Relaxed structures from a DFT study of Mn on Mo's site in free-standing monolayer 2H-MoTe2

They can include metastable forms and reference structures, such as a clean host or a free molecule. Learned potentials proposed many of the starting structures, and made any amorphous part.

A slab (MnMo35Te72, net moment 5 μB), relaxed in HSE06:
108
Lattice="21.0747 0 0 -10.5374 18.2512 0 0 0 20" pbc="T T F"
Te -1.753 5.141 8.146
Te 1.749 5.164 8.123
Te -5.187 17.19 8.128
Te 7.024 2.018 8.213
Te 10.535 2.031 8.2
Te 14.046 2.026 8.22
Te 17.566 2.017 8.249
Te 5.251 5.074 8.215
Te 8.77 5.065 8.224
Te 12.293 5.069 8.218
Te 15.813 5.081 8.211
Te -3.518 8.124 8.215
Te -0.001 8.135 8.225
Te 3.52 8.13 8.217
Te 7.025 8.11 8.206
Te 10.534 8.108 8.21
Te 14.046 8.111 8.209
Te -5.259 11.144 8.204
Te 5.263 11.148 8.203
Te 8.775 11.147 8.221
Te 12.301 11.147 8.221
Te -1.748 11.159 8.206
Te 1.755 11.161 8.205
Te -6.988 14.172 8.201
Te -3.493 14.179 8.221
Te 0.005 14.191 8.201
Te 3.505 14.187 8.224
Te 6.996 14.173 8.197
Te 10.543 14.176 8.204
Te -1.74 17.234 8.221
Te 1.748 17.236 8.214
Te 5.205 17.205 8.153
Te 8.701 17.205 8.245
Te 0.011 2.048 8.343
Te 3.487 2.003 8.283
Te -8.725 17.214 8.269
Mo 10.546 0.017 10
Mo 8.786 3.022 10
Mo 12.281 3.033 10
Mo 5.295 3.055 10
Mo 15.793 3.063 10
Mo -1.804 3.238 10
Mo 1.784 3.298 10
Mo -3.493 6.092 10
Mo 0 6.087 10
Mo 3.479 6.1 10
Mo 7.005 6.094 10
Mo 10.536 6.086 10
Mo 14.059 6.089 10
Mo -1.764 9.145 10
Mo 1.764 9.149 10
Mo 5.281 9.134 10
Mo 8.777 9.114 10
Mo 12.292 9.114 10
Mo 15.797 9.129 10
Mo -3.504 12.147 10
Mo -6.995 12.156 10
Mo 0.005 12.174 10
Mo 3.512 12.152 10
Mo 6.998 12.161 10
Mo 10.538 12.162 10
Mo 8.75 15.114 10
Mo 12.329 15.116 10
Mo -5.243 15.221 10
Mo -1.733 15.197 10
Mo 1.742 15.206 10
Mo 5.263 15.23 10
Mo -6.826 18.124 10
Mn 10.499 18.087 10
Mo -3.519 18.225 10
Mo 3.52 18.228 10
Mo 6.863 18.188 10
Te 0.011 2.048 11.656
Te 3.487 2.003 11.716
Te -8.725 17.214 11.731
Te 7.024 2.018 11.787
Te 10.535 2.031 11.8
Te 14.046 2.026 11.78
Te 17.566 2.017 11.751
Te 5.251 5.074 11.785
Te 8.77 5.065 11.776
Te 12.293 5.069 11.782
Te 15.813 5.081 11.789
Te -3.518 8.124 11.785
Te -0.001 8.134 11.775
Te 3.52 8.13 11.784
Te 7.025 8.11 11.794
Te 10.534 8.108 11.79
Te 14.046 8.111 11.791
Te -5.259 11.144 11.796
Te 5.263 11.148 11.798
Te 8.775 11.147 11.779
Te 12.301 11.147 11.779
Te -1.748 11.159 11.794
Te 1.755 11.161 11.795
Te -6.988 14.172 11.799
Te -3.493 14.179 11.779
Te 0.005 14.191 11.799
Te 3.505 14.187 11.777
Te 6.996 14.173 11.804
Te 10.543 14.176 11.797
Te -1.74 17.234 11.779
Te 1.748 17.236 11.786
Te 5.206 17.205 11.847
Te 8.701 17.205 11.755
Te -1.753 5.141 11.854
Te 1.749 5.164 11.877
Te -5.187 17.19 11.872

A slab (MnMo35Te72, net moment 1 μB), relaxed in HSE06:
108
Lattice="21.0747 0 0 -10.5374 18.2512 0 0 0 20" pbc="T T F"
Te 3.509 2.026 8.219
Te 7.027 2.024 8.214
Te 10.534 2.03 8.208
Te 14.041 2.023 8.22
Te 17.535 2.044 8.22
Te -1.764 5.128 8.169
Te 1.747 5.096 8.184
Te 5.263 5.07 8.218
Te 8.78 5.069 8.214
Te 12.294 5.071 8.215
Te 15.807 5.089 8.219
Te -3.516 8.132 8.207
Te 0.001 8.122 8.224
Te 3.514 8.114 8.213
Te 7.026 8.109 8.207
Te 10.537 8.113 8.216
Te 14.049 8.116 8.208
Te -5.257 11.148 8.21
Te 5.267 11.147 8.215
Te -1.748 11.158 8.207
Te 1.756 11.156 8.206
Te 8.778 11.154 8.217
Te 12.302 11.152 8.213
Te -6.974 14.163 8.179
Te -3.495 14.189 8.216
Te 0.004 14.193 8.208
Te 3.507 14.193 8.224
Te 6.994 14.18 8.175
Te 10.541 14.197 8.232
Te -8.716 17.19 8.242
Te -5.226 17.214 8.187
Te -1.746 17.236 8.211
Te 1.746 17.237 8.21
Te 5.23 17.218 8.172
Te -0.034 2.026 8.3
Te 8.757 17.241 8.277
Mo 10.535 0.005 10
Mo 17.422 0.001 10
Mo 5.271 3.038 10
Mo 8.78 3.038 10
Mo 12.281 3.039 10
Mo 1.785 3.119 10
Mo 15.785 3.061 10
Mo -1.831 3.18 10
Mo -3.498 6.12 10
Mo 0 6.08 10
Mo 3.495 6.085 10
Mo 7.022 6.087 10
Mo 10.536 6.084 10
Mo 14.046 6.099 10
Mo -5.271 9.13 10
Mo -1.764 9.141 10
Mo 1.764 9.139 10
Mo 5.276 9.118 10
Mo 8.774 9.123 10
Mo 12.299 9.129 10
Mo -7.005 12.167 10
Mo -3.502 12.161 10
Mo 0.005 12.168 10
Mo 3.507 12.156 10
Mo 7.015 12.18 10
Mo 10.545 12.156 10
Mo -8.687 15.13 10
Mo 8.708 15.134 10
Mo -5.259 15.201 10
Mo -1.743 15.209 10
Mo 1.744 15.213 10
Mo 5.28 15.21 10
Mn -10.468 18.163 10
Mo -6.925 18.233 10
Mo -3.504 18.24 10
Mo 3.505 18.225 10
Te -0.034 2.025 11.7
Te 8.757 17.241 11.723
Te 3.509 2.026 11.781
Te 7.027 2.024 11.786
Te 10.534 2.03 11.792
Te 14.041 2.023 11.78
Te 17.535 2.044 11.78
Te -1.764 5.128 11.831
Te 1.747 5.096 11.816
Te 5.264 5.07 11.782
Te 8.78 5.069 11.786
Te 12.294 5.071 11.785
Te 15.807 5.089 11.781
Te -3.516 8.132 11.793
Te 0.001 8.122 11.776
Te 3.514 8.114 11.786
Te 7.026 8.109 11.793
Te 10.537 8.113 11.784
Te 14.049 8.116 11.792
Te -5.257 11.148 11.79
Te 5.267 11.147 11.785
Te -1.748 11.158 11.792
Te 1.756 11.156 11.794
Te 8.778 11.154 11.782
Te 12.302 11.152 11.787
Te -6.974 14.163 11.821
Te -3.495 14.189 11.784
Te 0.004 14.193 11.792
Te 3.507 14.192 11.776
Te 6.994 14.18 11.824
Te 10.541 14.197 11.768
Te -8.716 17.19 11.758
Te -5.226 17.214 11.813
Te -1.746 17.236 11.789
Te 1.746 17.237 11.79
Te 5.23 17.217 11.828

A slab (MnMo35Te72, charge -1, net moment 2 μB), relaxed in r2SCAN+rVV10:
108
Lattice="21.2375 0 0 -10.6187 18.3922 0 0 0 20" pbc="T T F"
Te 7.083 2.039 8.215
Te 10.619 2.044 8.205
Te 14.157 2.038 8.213
Te 17.687 2.048 8.206
Te 3.558 2.053 8.196
Te -1.765 5.133 8.169
Te 1.766 5.126 8.175
Te 5.302 5.121 8.217
Te 8.848 5.111 8.208
Te 12.392 5.111 8.209
Te 15.938 5.119 8.217
Te -3.538 8.184 8.203
Te 0.001 8.174 8.222
Te 3.538 8.183 8.202
Te 7.079 8.179 8.204
Te 10.619 8.181 8.212
Te 14.16 8.179 8.203
Te -5.302 11.239 8.208
Te -1.766 11.242 8.2
Te 1.764 11.242 8.2
Te 5.302 11.237 8.208
Te 8.844 11.249 8.21
Te 12.393 11.249 8.211
Te -7.046 14.293 8.174
Te -3.531 14.304 8.215
Te -0.001 14.301 8.203
Te 3.528 14.301 8.213
Te 7.044 14.291 8.176
Te 10.619 14.322 8.226
Te -5.282 17.357 8.181
Te -1.761 17.368 8.202
Te 1.76 17.368 8.204
Te 5.275 17.352 8.177
Te 0 1.964 8.34
Te -8.83 17.372 8.271
Te 8.82 17.365 8.264
Mo 3.654 0.029 10
Mo 10.617 -0.001 10
Mo 17.577 0.009 10
Mo 1.847 3.145 10
Mo 5.313 3.071 10
Mo 8.855 3.066 10
Mo 12.385 3.064 10
Mo 15.924 3.07 10
Mo 19.404 3.162 10
Mo -0.001 6.11 10
Mo 7.082 6.142 10
Mo 10.619 6.133 10
Mo 14.159 6.143 10
Mo -3.511 6.151 10
Mo 3.513 6.153 10
Mo -5.309 9.197 10
Mo -1.778 9.21 10
Mo 1.779 9.209 10
Mo 5.307 9.195 10
Mo 8.843 9.204 10
Mo 12.396 9.203 10
Mo -7.062 12.275 10
Mo -3.529 12.255 10
Mo -0.001 12.26 10
Mo 3.528 12.254 10
Mo 7.062 12.272 10
Mo 10.618 12.264 10
Mo -8.771 15.267 10
Mo -5.312 15.325 10
Mo -1.757 15.33 10
Mo 1.756 15.327 10
Mo 5.307 15.324 10
Mo 8.771 15.265 10
Mn 10.607 18.232 10.001
Mo -3.529 18.368 10
Mo 3.531 18.369 10
Te -0.001 1.964 11.659
Te -8.83 17.372 11.729
Te 8.821 17.365 11.737
Te 7.083 2.039 11.786
Te 10.619 2.044 11.795
Te 14.157 2.038 11.787
Te 17.687 2.049 11.795
Te 3.558 2.053 11.804
Te -1.765 5.133 11.831
Te 1.766 5.126 11.825
Te 5.302 5.121 11.783
Te 8.848 5.111 11.793
Te 12.392 5.111 11.791
Te 15.938 5.119 11.783
Te -3.538 8.184 11.797
Te 0.001 8.174 11.778
Te 3.538 8.183 11.799
Te 7.079 8.179 11.796
Te 10.619 8.181 11.789
Te 14.16 8.179 11.797
Te -5.302 11.239 11.793
Te -1.766 11.242 11.801
Te 1.764 11.241 11.8
Te 5.302 11.237 11.792
Te 8.845 11.249 11.79
Te 12.394 11.249 11.789
Te -7.046 14.293 11.826
Te -3.531 14.304 11.786
Te -0.001 14.301 11.798
Te 3.528 14.301 11.787
Te 7.044 14.291 11.824
Te 10.619 14.322 11.775
Te -5.282 17.357 11.819
Te -1.761 17.368 11.799
Te 1.76 17.368 11.797
Te 5.276 17.352 11.824

A slab (MnMo35Te72, charge -1, net moment 4 μB), relaxed in r2SCAN+rVV10:
108
Lattice="21.2375 0 0 -10.6187 18.3922 0 0 0 20" pbc="T T F"
Te -1.759 5.191 8.12
Te 5.246 17.323 8.12
Te 3.547 2.048 8.207
Te 7.084 2.041 8.212
Te 10.623 2.044 8.201
Te 14.17 2.029 8.209
Te 1.766 5.149 8.181
Te 5.303 5.116 8.216
Te 8.852 5.109 8.208
Te 12.402 5.104 8.217
Te 15.948 5.11 8.209
Te -3.541 8.188 8.214
Te 0.006 8.194 8.217
Te 3.542 8.188 8.201
Te 7.081 8.176 8.205
Te 10.622 8.176 8.209
Te 14.162 8.174 8.201
Te -5.302 11.24 8.203
Te -1.768 11.247 8.199
Te 1.762 11.246 8.2
Te 5.3 11.233 8.202
Te 8.841 11.246 8.216
Te 12.396 11.241 8.212
Te -7.051 14.291 8.183
Te -3.531 14.303 8.212
Te -0.004 14.302 8.199
Te 3.526 14.293 8.217
Te 7.041 14.29 8.178
Te 10.62 14.302 8.21
Te -8.813 17.351 8.228
Te -5.283 17.358 8.186
Te -1.764 17.368 8.202
Te 1.759 17.368 8.213
Te -0.002 2.029 8.322
Te 17.741 2.021 8.276
Te 8.862 17.382 8.323
Mo 3.627 0.001 10
Mo 10.61 0.007 10
Mo 12.393 3.046 10
Mo 5.316 3.066 10
Mo 8.86 3.064 10
Mo 15.914 3.076 10
Mo 1.835 3.165 10
Mo -1.765 3.299 10
Mo -3.503 6.136 10
Mo -0.017 6.138 10
Mo 7.082 6.137 10
Mo 10.622 6.131 10
Mo 14.179 6.14 10
Mo 3.521 6.159 10
Mo -1.77 9.219 10
Mo 1.782 9.216 10
Mo 5.31 9.197 10
Mo 8.846 9.195 10
Mo 12.398 9.191 10
Mo 15.92 9.203 10
Mo 3.529 12.244 10
Mo -7.058 12.266 10
Mo -3.531 12.254 10
Mo -0.004 12.265 10
Mo 7.047 12.267 10
Mo 10.623 12.258 10
Mo 8.789 15.222 10
Mo -8.796 15.254 10
Mo -5.306 15.326 10
Mo -1.758 15.327 10
Mo 1.752 15.319 10
Mo 5.296 15.339 10
Mn -10.48 18.317 10
Mo 6.88 18.274 10
Mo -3.53 18.375 10
Mo 3.555 18.361 10
Te -0.002 2.029 11.678
Te 17.741 2.021 11.724
Te 8.863 17.382 11.676
Te 3.547 2.048 11.793
Te 7.084 2.041 11.788
Te 10.623 2.044 11.799
Te 14.17 2.029 11.791
Te 1.766 5.149 11.819
Te 5.303 5.116 11.784
Te 8.852 5.11 11.792
Te 12.402 5.104 11.783
Te 15.948 5.109 11.791
Te -3.541 8.187 11.787
Te 0.006 8.194 11.784
Te 3.542 8.188 11.799
Te 7.081 8.176 11.795
Te 10.622 8.176 11.791
Te 14.162 8.174 11.799
Te -5.303 11.24 11.797
Te -1.768 11.247 11.802
Te 1.762 11.246 11.801
Te 5.3 11.233 11.798
Te 8.841 11.246 11.784
Te 12.396 11.241 11.788
Te -7.051 14.292 11.817
Te -3.532 14.303 11.788
Te -0.004 14.302 11.801
Te 3.526 14.293 11.783
Te 7.042 14.29 11.822
Te 10.62 14.302 11.789
Te -8.813 17.351 11.771
Te -5.284 17.358 11.814
Te -1.764 17.368 11.798
Te 1.759 17.368 11.787
Te -1.759 5.19 11.88
Te 5.246 17.323 11.88

A slab (MnMo35Te72, charge -1, net moment 6 μB), relaxed in r2SCAN+rVV10:
108
Lattice="21.2375 0 0 -10.6187 18.3922 0 0 0 20" pbc="T T F"
Te -1.767 5.209 8.113
Te -6.99 14.255 8.113
Te 7 14.271 8.124
Te 5.241 17.317 8.124
Te 3.54 2.043 8.198
Te 7.081 2.038 8.217
Te 10.621 2.045 8.202
Te 14.169 2.029 8.21
Te 1.767 5.138 8.197
Te 5.306 5.111 8.216
Te 8.853 5.11 8.206
Te 12.399 5.105 8.216
Te 15.943 5.114 8.209
Te -3.539 8.19 8.21
Te 0.01 8.196 8.215
Te 3.542 8.181 8.197
Te 7.083 8.173 8.202
Te 10.622 8.183 8.216
Te 14.162 8.175 8.197
Te -5.294 11.231 8.211
Te -1.761 11.243 8.195
Te 1.764 11.241 8.197
Te 5.302 11.227 8.213
Te 12.402 11.248 8.209
Te 8.843 11.254 8.21
Te -3.515 14.301 8.215
Te -0.001 14.298 8.197
Te 3.516 14.29 8.216
Te -5.284 17.351 8.197
Te -1.761 17.367 8.197
Te 1.756 17.369 8.213
Te 17.736 2.025 8.276
Te -0.026 2.085 8.278
Te 10.622 14.345 8.276
Te -8.824 17.324 8.277
Te 8.872 17.382 8.353
Mo 3.623 0.012 10
Mo 10.607 0.006 10
Mn 0.145 0.081 10.001
Mo 12.392 3.048 10
Mo 1.823 3.13 10
Mo 5.303 3.061 10
Mo 8.858 3.068 10
Mo 15.912 3.081 10
Mo -1.782 3.33 10
Mo -3.507 6.143 10
Mo -0.022 6.144 10
Mo 7.087 6.135 10
Mo 10.621 6.13 10
Mo 14.174 6.145 10
Mo 3.529 6.157 10
Mo -1.767 9.219 10
Mo 1.787 9.212 10
Mo 5.31 9.181 10
Mo 8.837 9.206 10
Mo 12.41 9.201 10
Mo 15.923 9.191 10
Mo 3.523 12.244 10
Mo 10.625 12.237 10
Mo -7.05 12.281 10
Mo -3.517 12.25 10
Mo -0.001 12.259 10
Mo 7.057 12.285 10
Mo -8.625 15.182 10
Mo 8.648 15.198 10
Mo -5.307 15.3 10
Mo -1.746 15.331 10
Mo 1.748 15.319 10
Mo 5.296 15.318 10
Mo 6.868 18.28 10
Mo -3.521 18.368 10
Mo 3.55 18.359 10
Te 8.872 17.382 11.648
Te 17.736 2.025 11.724
Te -0.026 2.086 11.723
Te 10.623 14.345 11.725
Te -8.824 17.324 11.723
Te 3.54 2.043 11.802
Te 7.081 2.038 11.784
Te 10.621 2.045 11.798
Te 14.169 2.029 11.79
Te 1.767 5.139 11.803
Te 5.306 5.111 11.784
Te 8.853 5.11 11.795
Te 12.399 5.105 11.784
Te 15.944 5.114 11.791
Te -3.538 8.19 11.789
Te 0.01 8.196 11.785
Te 3.542 8.181 11.803
Te 7.083 8.173 11.798
Te 10.622 8.183 11.784
Te 14.162 8.175 11.803
Te -5.294 11.231 11.79
Te -1.761 11.243 11.805
Te 1.764 11.241 11.802
Te 5.302 11.227 11.787
Te 12.402 11.248 11.791
Te 8.843 11.254 11.79
Te -3.515 14.301 11.785
Te -0.001 14.297 11.802
Te 3.516 14.29 11.784
Te -5.284 17.351 11.803
Te -1.761 17.367 11.803
Te 1.756 17.369 11.787
Te -1.767 5.209 11.887
Te -6.99 14.255 11.887
Te 7 14.271 11.877
Te 5.241 17.317 11.877

A slab (MnMo35Te72, charge -1, net moment 2 μB), relaxed in HSE06:
108
Lattice="21.0747 0 0 -10.5374 18.2512 0 0 0 20" pbc="T T F"
Te 3.517 2.028 8.236
Te 7.027 2.017 8.219
Te 10.537 2.027 8.209
Te 14.048 2.018 8.219
Te 17.558 2.028 8.236
Te -1.749 5.126 8.159
Te 1.75 5.126 8.16
Te 5.257 5.079 8.224
Te 8.777 5.066 8.218
Te 12.298 5.066 8.218
Te 15.818 5.079 8.224
Te -3.513 8.127 8.21
Te 0 8.128 8.228
Te 3.513 8.127 8.21
Te 7.025 8.112 8.208
Te 10.537 8.112 8.219
Te 14.05 8.112 8.208
Te -5.26 11.147 8.214
Te 5.26 11.147 8.214
Te -1.751 11.159 8.205
Te 1.751 11.159 8.205
Te 8.775 11.155 8.217
Te 12.3 11.155 8.217
Te -6.978 14.169 8.178
Te -3.496 14.186 8.22
Te 0 14.19 8.207
Te 3.496 14.186 8.22
Te 6.978 14.169 8.178
Te 10.537 14.206 8.243
Te -5.216 17.203 8.168
Te -1.744 17.232 8.211
Te 1.744 17.232 8.212
Te 5.216 17.204 8.168
Te 0 1.992 8.34
Te -8.723 17.207 8.253
Te 8.723 17.207 8.254
Mo 10.537 0.002 10
Mo 5.286 3.048 10
Mo 8.786 3.032 10
Mo 12.289 3.032 10
Mo 15.789 3.049 10
Mo -1.807 3.2 10
Mo 1.808 3.2 10
Mo -3.482 6.113 10
Mo 0 6.085 10
Mo 3.482 6.113 10
Mo 7.022 6.095 10
Mo 10.537 6.08 10
Mo 14.053 6.095 10
Mo -1.767 9.148 10
Mo 1.767 9.149 10
Mo 5.273 9.124 10
Mo 8.773 9.126 10
Mo 12.302 9.126 10
Mo 15.802 9.124 10
Mo -7.005 12.171 10
Mo -3.499 12.157 10
Mo 0 12.167 10
Mo 3.499 12.156 10
Mo 7.005 12.171 10
Mo 10.538 12.155 10
Mo -8.681 15.134 10
Mo 8.681 15.133 10
Mo -5.258 15.198 10
Mo -1.74 15.206 10
Mo 1.74 15.206 10
Mo 5.258 15.198 10
Mn 10.538 18.062 10
Mo -6.874 18.213 10
Mo -3.502 18.222 10
Mo 3.503 18.222 10
Mo 6.873 18.213 10
Te 0 1.992 11.659
Te -8.723 17.207 11.747
Te 8.723 17.207 11.746
Te 3.517 2.028 11.764
Te 7.027 2.017 11.782
Te 10.537 2.027 11.791
Te 14.048 2.018 11.782
Te 17.558 2.028 11.764
Te -1.749 5.126 11.841
Te 1.75 5.126 11.84
Te 5.257 5.079 11.776
Te 8.777 5.066 11.782
Te 12.298 5.066 11.782
Te 15.818 5.079 11.776
Te -3.513 8.127 11.79
Te 0 8.128 11.772
Te 3.513 8.127 11.791
Te 7.025 8.112 11.792
Te 10.537 8.112 11.781
Te 14.05 8.112 11.792
Te -5.26 11.147 11.786
Te 5.26 11.147 11.786
Te -1.751 11.158 11.795
Te 1.751 11.159 11.796
Te 8.775 11.155 11.783
Te 12.3 11.155 11.783
Te -6.978 14.169 11.822
Te -3.496 14.186 11.781
Te 0 14.19 11.793
Te 3.496 14.186 11.781
Te 6.978 14.169 11.823
Te 10.538 14.206 11.757
Te -5.216 17.203 11.832
Te -1.744 17.232 11.789
Te 1.744 17.232 11.789
Te 5.216 17.204 11.832

A slab (MnMo35Te72, charge -1, net moment 4 μB), relaxed in HSE06:
108
Lattice="21.0747 0 0 -10.5374 18.2512 0 0 0 20" pbc="T T F"
Te -1.751 5.163 8.123
Te 5.191 17.185 8.123
Te 3.513 2.028 8.232
Te 7.029 2.021 8.218
Te 10.537 2.028 8.207
Te 14.053 2.013 8.216
Te 1.749 5.126 8.178
Te 5.259 5.076 8.223
Te 8.779 5.069 8.217
Te 12.302 5.065 8.225
Te 15.82 5.074 8.216
Te -3.517 8.128 8.219
Te 0.003 8.138 8.222
Te 3.514 8.127 8.209
Te 7.024 8.112 8.21
Te 10.537 8.114 8.217
Te 14.049 8.112 8.206
Te -5.26 11.149 8.21
Te 5.256 11.144 8.209
Te -1.753 11.16 8.204
Te 1.747 11.159 8.205
Te 8.771 11.159 8.223
Te 12.301 11.154 8.218
Te -6.978 14.169 8.18
Te -3.496 14.186 8.218
Te -0.004 14.19 8.204
Te 3.491 14.18 8.222
Te 6.97 14.173 8.176
Te 10.538 14.196 8.235
Te -8.712 17.197 8.214
Te -5.224 17.211 8.182
Te -1.748 17.232 8.21
Te 1.74 17.233 8.22
Te -0.01 2.047 8.313
Te 17.596 2.008 8.291
Te 8.761 17.237 8.316
Mo 10.528 0.008 10
Mo 5.282 3.044 10
Mo 8.789 3.038 10
Mo 12.292 3.021 10
Mo 15.778 3.058 10
Mo 1.803 3.174 10
Mo -1.757 3.292 10
Mo -3.481 6.095 10
Mo -0.019 6.103 10
Mo 3.49 6.114 10
Mo 7.023 6.092 10
Mo 10.537 6.084 10
Mo 14.066 6.096 10
Mo -1.759 9.15 10
Mo 1.766 9.147 10
Mo 5.27 9.124 10
Mo 8.772 9.124 10
Mo 12.302 9.121 10
Mo 15.795 9.13 10
Mo 3.499 12.148 10
Mo -7 12.168 10
Mo -3.501 12.156 10
Mo -0.005 12.17 10
Mo 6.988 12.173 10
Mo 10.543 12.153 10
Mo -8.687 15.126 10
Mo 8.684 15.101 10
Mo -5.252 15.199 10
Mo -1.741 15.206 10
Mo 1.733 15.2 10
Mo 5.243 15.215 10
Mo 6.807 18.127 10
Mn -10.381 18.165 10
Mo -6.909 18.216 10
Mo -3.499 18.23 10
Mo 3.518 18.218 10
Te -0.01 2.047 11.687
Te 17.596 2.008 11.709
Te 8.761 17.237 11.684
Te 3.513 2.028 11.768
Te 7.029 2.021 11.782
Te 10.537 2.028 11.793
Te 14.053 2.013 11.784
Te 1.749 5.127 11.821
Te 5.259 5.076 11.777
Te 8.779 5.069 11.783
Te 12.302 5.065 11.775
Te 15.82 5.074 11.784
Te -3.517 8.128 11.78
Te 0.003 8.138 11.778
Te 3.514 8.127 11.791
Te 7.024 8.112 11.79
Te 10.537 8.114 11.783
Te 14.049 8.112 11.793
Te -5.26 11.149 11.79
Te 5.256 11.144 11.791
Te -1.753 11.16 11.796
Te 1.747 11.159 11.794
Te 8.771 11.159 11.777
Te 12.301 11.153 11.782
Te -6.978 14.169 11.82
Te -3.496 14.186 11.782
Te -0.004 14.19 11.796
Te 3.491 14.18 11.778
Te 6.97 14.172 11.824
Te 10.538 14.196 11.765
Te -8.711 17.197 11.787
Te -5.224 17.211 11.818
Te -1.748 17.232 11.79
Te 1.74 17.233 11.78
Te -1.751 5.163 11.876
Te 5.191 17.185 11.877

A slab (MnMo35Te72, charge -1, net moment 6 μB), relaxed in HSE06:
108
Lattice="21.0747 0 0 -10.5374 18.2512 0 0 0 20" pbc="T T F"
Te -1.759 5.182 8.117
Te -6.929 14.138 8.117
Te 6.932 14.155 8.127
Te 5.187 17.179 8.127
Te 3.511 2.028 8.211
Te 7.026 2.022 8.224
Te 10.535 2.03 8.209
Te 14.054 2.013 8.217
Te 1.751 5.11 8.204
Te 5.264 5.074 8.224
Te 8.782 5.071 8.212
Te 12.301 5.066 8.225
Te 15.817 5.078 8.216
Te -3.516 8.131 8.217
Te 0.006 8.139 8.221
Te 3.512 8.121 8.203
Te 7.025 8.11 8.209
Te 10.537 8.121 8.225
Te 14.05 8.112 8.202
Te -5.254 11.142 8.217
Te 5.255 11.138 8.219
Te -1.75 11.158 8.201
Te 1.746 11.155 8.204
Te 8.77 11.166 8.217
Te 12.305 11.16 8.216
Te -3.486 14.188 8.221
Te -0.004 14.187 8.204
Te 3.48 14.177 8.221
Te -5.237 17.214 8.204
Te -1.749 17.233 8.203
Te 1.735 17.234 8.219
Te 17.594 2.011 8.29
Te -0.029 2.108 8.263
Te 10.538 14.233 8.29
Te -8.727 17.173 8.263
Te 8.78 17.237 8.354
Mo 3.602 0.005 10
Mo 10.521 0.006 10
Mn 0.182 0.106 10
Mo 5.263 3.039 10
Mo 8.787 3.046 10
Mo 12.292 3.022 10
Mo 1.805 3.118 10
Mo 15.777 3.063 10
Mo -1.771 3.322 10
Mo -3.486 6.104 10
Mo -0.024 6.107 10
Mo 3.501 6.115 10
Mo 7.031 6.088 10
Mo 10.535 6.083 10
Mo 14.062 6.1 10
Mo 1.77 9.143 10
Mo 5.265 9.109 10
Mo 8.763 9.135 10
Mo 12.314 9.129 10
Mo 15.796 9.12 10
Mo -1.756 9.152 10
Mo 3.49 12.149 10
Mo 10.541 12.133 10
Mo -6.995 12.181 10
Mo -3.491 12.155 10
Mo -0.006 12.165 10
Mo 6.995 12.186 10
Mo -8.547 15.058 10
Mo 8.563 15.07 10
Mo -5.261 15.178 10
Mo -1.734 15.214 10
Mo 1.729 15.2 10
Mo 5.241 15.194 10
Mo 6.795 18.133 10
Mo -3.492 18.227 10
Mo 3.512 18.217 10
Te 8.78 17.237 11.646
Te 17.594 2.011 11.71
Te -0.029 2.108 11.737
Te 10.538 14.233 11.71
Te -8.727 17.173 11.737
Te 3.511 2.028 11.789
Te 7.026 2.022 11.776
Te 10.535 2.03 11.791
Te 14.054 2.013 11.783
Te 1.751 5.11 11.796
Te 5.264 5.074 11.776
Te 8.782 5.071 11.788
Te 12.301 5.066 11.775
Te 15.817 5.078 11.784
Te -3.516 8.131 11.783
Te 0.006 8.139 11.779
Te 3.512 8.121 11.797
Te 7.025 8.11 11.791
Te 10.537 8.121 11.776
Te 14.05 8.112 11.798
Te -5.254 11.142 11.783
Te 5.255 11.138 11.781
Te -1.75 11.158 11.799
Te 1.746 11.155 11.796
Te 8.77 11.166 11.783
Te 12.305 11.16 11.784
Te -3.486 14.188 11.779
Te -0.004 14.187 11.796
Te 3.48 14.177 11.78
Te -5.237 17.214 11.796
Te -1.749 17.233 11.797
Te 1.735 17.234 11.781
Te -1.759 5.182 11.882
Te -6.929 14.138 11.883
Te 6.933 14.155 11.873
Te 5.187 17.179 11.873
